Relaxed structures from a DFT study of amorphous Ir65O35; melt-quenched

They can include metastable forms, forms that only their symmetry keeps from distorting, and reference structures, such as a clean host or a free molecule. Many lattices were held, and may come from another functional. Learned potentials proposed many of the starting structures, and made any amorphous part.

A cell of the glass (91 Ir and 49 O atoms), relaxed in PBEsol with its volume free:
140
Lattice="12.4701 0 0 0 12.4701 0 0 0 12.4701" pbc="T T T"
Ir 2.929 5.971 0.106
O 5.404 1.967 0.186
Ir 2.189 9.694 0.326
Ir 9.867 6.102 0.35
Ir 9.439 2.243 0.502
O 0.072 3.646 0.704
Ir 7.975 0.168 0.824
Ir 0.132 5.708 0.761
O 7.144 7.645 0.855
O 7.791 3.317 0.963
Ir 12.282 10.51 1
Ir 10.651 0.09 1.129
Ir 4.19 8.401 1.349
O 5.773 5.51 1.38
O 2.736 0.346 1.575
Ir 9.693 10.138 1.631
Ir 6.601 9.353 1.691
Ir 6.446 2.071 1.761
Ir 0.479 8.056 1.819
O 12.095 1.292 1.936
O 3.084 5.378 1.897
O 10.207 3.026 2.105
O 9.497 5.983 2.236
Ir 10.399 7.647 2.421
Ir 4.095 11.66 2.446
O 12.098 5.147 2.542
Ir 12.056 3.203 2.56
O 5.146 0.861 2.666
O 3.62 9.72 2.818
Ir 1.73 10.216 2.775
Ir 4.673 5.342 2.898
O 5.876 10.788 2.854
O 4.491 7.333 3.017
Ir 7.754 11.444 2.955
Ir 0.188 12.218 3.006
O 1.411 3.331 3.149
O 4.951 3.43 3.073
O 1.508 7.196 3.24
O 7.327 2.187 3.427
O 7.118 8.367 3.532
Ir 11.656 9.72 3.56
Ir 10.166 11.871 3.69
O 1.566 1.025 3.794
Ir 8.861 9.18 3.872
O 6.162 5.792 4.206
O 3.492 4.797 4.42
O 9.598 1.148 4.471
Ir 4.93 0.525 4.618
O 12.02 2.711 4.555
Ir 5.617 7.683 4.661
Ir 2.331 11.937 4.656
Ir 7.517 0.909 4.795
Ir 4.198 2.967 4.837
Ir 0.809 7.256 4.947
O 4.981 9.44 4.897
Ir 1.582 2.62 4.954
O 11.774 6.24 5.213
Ir 10.541 7.81 5.212
Ir 1.172 9.797 5.349
Ir 8.531 11.068 5.575
Ir 10.698 2.007 5.842
O 9.599 3.585 5.791
O 3.993 7.214 5.758
O 11.7 0.256 5.897
O 9.353 6.376 5.905
Ir 3.628 10.205 5.868
Ir 11.129 10.833 5.896
O 1.548 4.211 6.035
Ir 6.809 5.306 6.047
Ir 2.751 5.726 5.979
O 6.988 7.325 6.05
O 6.661 10.553 6.185
Ir 3.276 1.062 6.494
Ir 5.796 2.029 6.642
Ir 8.049 3.426 6.896
Ir 2.416 8.093 6.873
Ir 5.372 11.92 6.949
Ir 0.9 11.96 6.931
Ir 4.791 4.338 6.97
Ir 12.21 8.727 7.172
O 9.352 1.757 7.297
O 11.823 2.413 7.298
Ir 9.573 9.397 7.316
Ir 7.817 0.589 7.376
O 5.462 8.441 7.58
O 12.094 4.79 7.7
Ir 9.773 6.886 7.686
Ir 1.06 1.906 7.8
Ir 7.316 8 7.944
Ir 3.098 11.307 8.036
Ir 1.514 4.495 8.104
O 4.751 6.056 8.137
Ir 7.33 10.636 8.071
O 2.947 1.643 8.351
O 3.375 3.881 8.366
Ir 7.801 5.47 8.473
Ir 12.178 6.455 8.503
Ir 11.526 10.921 8.578
Ir 4.08 8.97 8.79
O 10.799 0.305 8.942
Ir 6.207 3.487 8.937
Ir 5.92 1.008 9.103
Ir 3.096 6.564 9.086
Ir 1.375 8.524 9.198
Ir 9.127 11.867 9.395
Ir 1.065 12.278 9.52
Ir 11.109 8.513 9.619
Ir 5.363 11.027 9.718
Ir 8.666 9.359 9.794
Ir 5.638 5.848 9.889
O 9.035 4.91 10.005
Ir 3.491 0.644 10.093
O 11.116 2.84 10.109
Ir 0.709 2.802 10.198
Ir 3.822 4.053 10.31
Ir 9.092 6.888 10.343
Ir 6.271 8.474 10.441
Ir 2.739 10.546 10.405
O 7.41 2.989 10.544
O 2.627 2.437 10.638
Ir 1.41 5.291 10.567
Ir 7.948 1.163 10.794
O 0.171 0.969 10.857
Ir 11.56 6.29 10.906
Ir 0.21 10.176 10.92
Ir 10.581 0.943 10.991
Ir 3.682 8.111 11.227
Ir 7.489 11.047 11.33
O 6.809 5.465 11.44
Ir 5.632 0.331 11.692
Ir 11.185 3.856 11.747
Ir 1.104 7.639 11.715
Ir 10.225 10.855 11.657
Ir 8.362 4.308 11.775
O 3.877 4.301 12.161
Ir 5.115 10.202 12.189
Ir 8.42 8.703 12.285
Ir 5.516 6.726 12.374
Ir 11.06 8.477 12.36
Ir 3.274 12.046 12.443

A cell of the glass (91 Ir and 49 O atoms), relaxed in PBEsol with its volume free:
140
Lattice="12.4869 0 0 0 12.4869 0 0 0 12.4869" pbc="T T T"
Ir 6.245 9.767 0.204
Ir 2.037 11.607 0.221
Ir 3.982 5.019 0.326
Ir 4.352 7.687 0.34
Ir 2.339 1.708 0.41
O 11.146 6.051 0.355
Ir 8 1.978 0.493
Ir 11.315 0.572 0.613
O 0.392 1.753 0.9
O 0.61 4.458 1.04
Ir 9.257 6.34 1.016
O 0.319 11.664 1.186
Ir 6.802 7.364 1.299
O 1.106 7.624 1.294
Ir 8.883 12.084 1.289
Ir 8.684 9.383 1.467
Ir 4.421 2.585 1.594
Ir 11.146 4.483 1.606
O 10.213 8.021 1.59
Ir 6.306 0.351 1.714
O 3.143 10.821 1.706
O 5.617 10.921 1.686
Ir 2.52 8.935 1.816
Ir 2.24 3.879 2.036
Ir 8.599 4.003 2.028
Ir 6.097 4.693 2.004
Ir 0.996 0.628 2.389
Ir 10.018 1.818 2.363
Ir 3.02 6.399 2.398
Ir 12.058 7.934 2.657
Ir 5.212 9.168 2.704
O 11.896 5.942 2.813
O 11.393 3.062 2.854
O 12.211 9.955 3.016
O 9.323 0.149 3.222
O 1.583 2.336 3.155
O 9.352 9.914 3.165
Ir 7.904 6.234 3.285
Ir 10.7 11.211 3.297
Ir 5.983 2.31 3.522
Ir 5.321 6.718 3.473
O 6.262 0.436 3.631
O 8.869 2.909 3.697
Ir 4.162 4.196 3.71
O 11.96 0.147 3.813
O 6.798 9.505 3.779
Ir 3.14 10.429 3.759
O 1.812 11.98 3.78
O 9.62 6.015 4.016
Ir 1.844 8.202 4.169
O 11.038 8.306 4.294
Ir 0.434 5.972 4.46
O 4.264 11.76 4.534
Ir 1.679 3.617 4.638
Ir 6.576 4.565 4.716
Ir 7.074 8.075 5.013
Ir 12.363 9.802 5.029
Ir 2.96 5.998 5.115
Ir 4.388 8.492 5.132
Ir 0.673 12.186 5.329
Ir 7.819 2.445 5.377
Ir 10.585 6.81 5.409
O 1.04 1.999 5.601
O 9.438 1.567 5.782
Ir 4.955 2.771 5.881
O 3.617 1.249 5.969
O 8.818 7.823 5.972
Ir 5.392 6.372 6.184
Ir 2.412 9.67 6.302
Ir 4.123 11.811 6.434
Ir 7.869 6.122 6.558
Ir 0.987 7.521 6.626
O 11.244 9.922 6.556
O 2.108 11.569 6.551
O 6.005 12.137 6.627
O 9.765 5.501 6.68
Ir 1.244 4.954 6.803
O 12.023 12.429 6.891
Ir 2.379 2.505 6.99
O 11.522 7.267 7.164
Ir 6.772 3.929 7.324
Ir 3.742 4.788 7.283
Ir 6.546 1.261 7.354
O 11.93 4.399 7.389
Ir 5.811 8.621 7.432
Ir 3.43 7.44 7.466
Ir 9.117 1.493 7.663
O 9.352 12.088 7.732
O 8.774 3.46 7.841
O 11.083 2.101 7.966
Ir 12.007 9.031 8.106
Ir 0.3 1.211 8.227
O 7.084 9.7 8.284
Ir 10.782 5.72 8.406
O 4.179 11.672 8.424
Ir 10.988 11.64 8.475
Ir 4.695 2.781 8.577
Ir 6.281 6.334 8.649
Ir 3.621 9.784 8.69
O 0.182 10.672 8.917
O 1.901 0.27 8.986
O 9.659 7.26 8.959
Ir 12.013 3.48 9.147
Ir 2.12 3.838 9.155
Ir 1.642 8.032 9.277
Ir 3.907 0.672 9.681
O 8.748 1.619 9.705
Ir 9.349 3.712 9.721
Ir 4.302 5.153 9.803
Ir 6.484 1.272 9.883
Ir 6.764 4.044 9.895
Ir 0.483 5.767 9.967
Ir 8.383 6.192 10.037
Ir 4.401 7.679 9.968
Ir 6.188 9.567 10.026
O 6.71 11.605 10.068
Ir 11.308 7.849 10.203
Ir 1.642 10.513 10.214
O 10.256 11.56 10.243
Ir 1.558 1.573 10.438
O 9.711 8.847 10.903
Ir 3.712 2.959 11.03
O 12.333 2.803 11.075
Ir 10.696 5.431 11.071
Ir 2.534 6.404 11.24
O 0.973 12.197 11.165
Ir 9.507 0.618 11.354
Ir 3.924 9.805 11.385
Ir 6.188 6.144 11.488
Ir 7.929 8.204 11.552
O 12.165 8.584 11.704
O 3.81 11.781 11.69
Ir 1.53 4.104 11.774
Ir 9.399 10.538 11.803
Ir 1.575 8.634 11.925
Ir 7.158 12.088 11.892
Ir 10.45 2.914 12.027
Ir 8.315 4.419 12.004
Ir 4.922 0.952 12.107
Ir 5.981 3.341 12.223

A cell of the glass (91 Ir and 49 O atoms), relaxed in PBEsol with its volume free:
140
Lattice="12.5482 0 0 0 12.5482 0 0 0 12.5482" pbc="T T T"
Ir 10.102 1.278 0.021
Ir 9.089 5.37 0.217
Ir 6.59 9.226 0.169
Ir 3.92 0.856 0.337
Ir 2.026 5.497 0.474
O 3.76 6.675 0.473
O 7.961 6.86 0.477
Ir 12.408 9.932 0.621
Ir 4.417 4.786 0.676
Ir 0.164 3.924 0.761
Ir 0.632 7.502 0.955
Ir 0.845 12.26 0.995
O 4.95 9.278 1.06
O 7.394 10.618 1.212
Ir 10.828 11.804 1.388
Ir 10.094 3.477 1.497
Ir 1.956 2.101 1.571
O 5.282 0.848 1.749
Ir 7.516 3.663 1.708
Ir 11.266 5.869 1.684
Ir 10.637 8.344 1.728
O 2.265 8.511 1.756
Ir 11.889 1.67 1.979
Ir 5.108 2.704 1.959
Ir 4.119 7.857 2.003
Ir 7.861 7.852 2.09
Ir 8.992 10.253 2.159
O 5.945 7.055 2.284
Ir 9.36 1.252 2.54
O 1.663 11.215 2.671
Ir 5.691 5.185 2.864
Ir 8.937 5.439 2.944
Ir 3.192 4.163 2.955
Ir 1.068 5.774 2.99
Ir 1.009 9.399 3.007
Ir 0.949 0.376 3.495
Ir 11.198 4.261 3.743
Ir 0.91 3.085 3.752
O 0.741 7.617 3.838
Ir 3.191 1.728 3.858
O 3.964 8.204 3.881
Ir 10.301 11.774 3.888
O 7.369 8.69 3.965
O 8.157 1.361 4.099
Ir 3.424 6.42 4.119
Ir 11.423 6.879 4.174
Ir 10.577 9.3 4.177
Ir 8.874 3.218 4.268
O 3.955 0.081 4.405
Ir 5.206 3.419 4.549
Ir 8.762 7.416 4.518
O 12.521 9.992 4.549
Ir 8.146 10.557 4.569
Ir 11.208 1.546 4.711
O 6.444 11.308 4.652
O 6.093 1.829 4.899
Ir 7.242 5.15 5.037
Ir 1.782 4.939 5.491
Ir 12.347 11.812 5.494
Ir 5.446 0.172 5.597
Ir 8.926 0.316 5.703
Ir 9.803 5.298 5.741
Ir 1.376 1.511 5.842
Ir 12.194 3.612 6.081
O 5.93 5.999 6.122
Ir 3.451 2.887 6.302
Ir 4.168 5.363 6.309
Ir 10.432 7.964 6.428
O 2.914 9.116 6.403
Ir 10.095 10.603 6.442
O 7.166 0.314 6.636
Ir 12.247 6.147 6.596
O 4.55 11.211 6.637
Ir 9.784 2.54 6.712
Ir 2.568 10.961 6.672
O 4.486 1.349 6.812
O 2.326 0.249 6.911
O 0.798 7.752 6.975
O 0.625 10.815 7.031
Ir 11.947 1.364 7.403
Ir 8.095 4.234 7.417
O 7.223 10.391 7.516
O 6.72 2.987 7.662
Ir 2.082 6.349 7.768
Ir 3.774 8.194 7.784
O 7.301 7.555 7.881
Ir 8.624 9.12 7.903
Ir 9.87 0.041 8.047
Ir 12.156 9.176 8.009
Ir 10.713 4.557 8.102
Ir 9.052 6.548 8.107
O 3.589 5.16 8.252
Ir 5.282 10.44 8.265
Ir 7.236 12.227 8.44
O 1.506 3.868 8.456
Ir 3.292 3.284 8.839
Ir 12.345 11.825 8.867
O 4.83 7.289 8.972
O 2.835 1.479 9.14
Ir 2.92 10.238 9.06
Ir 11.493 6.945 9.185
Ir 6.778 1.995 9.322
Ir 12.495 3.353 9.34
O 1.193 9.141 9.284
O 0.927 6.58 9.431
Ir 9.124 2.978 9.521
O 5.061 3.203 9.545
Ir 10.212 10.409 9.466
O 6.906 5.599 9.573
O 1.662 11.726 9.581
O 6.121 9.408 9.684
Ir 6.569 7.501 9.768
Ir 11.159 1.349 9.911
Ir 9.731 5.459 10.336
Ir 9.13 8.065 10.254
O 7.221 11.583 10.316
Ir 8.731 0.407 10.373
Ir 12.271 9.246 10.625
Ir 2.353 0.678 10.739
O 5.847 1.229 10.764
O 3.733 9.978 10.816
Ir 5.427 10.804 10.868
Ir 7.431 4.437 10.994
Ir 0.26 5.378 10.976
O 2.196 4.802 11.094
Ir 11.559 11.781 11.403
Ir 10.935 3.469 11.464
O 5.543 4.84 11.636
O 6.12 7.713 11.618
O 8.25 9.249 11.638
Ir 5.191 2.836 11.654
Ir 2.67 3.003 11.839
Ir 0.307 1.671 11.91
Ir 11.036 7.14 11.887
O 1.136 8.83 12.016
O 8.366 0.585 12.242
Ir 10.059 9.794 12.153
O 5.108 11.976 12.204
O 7.222 3.057 12.428
O 2.466 12.067 12.394
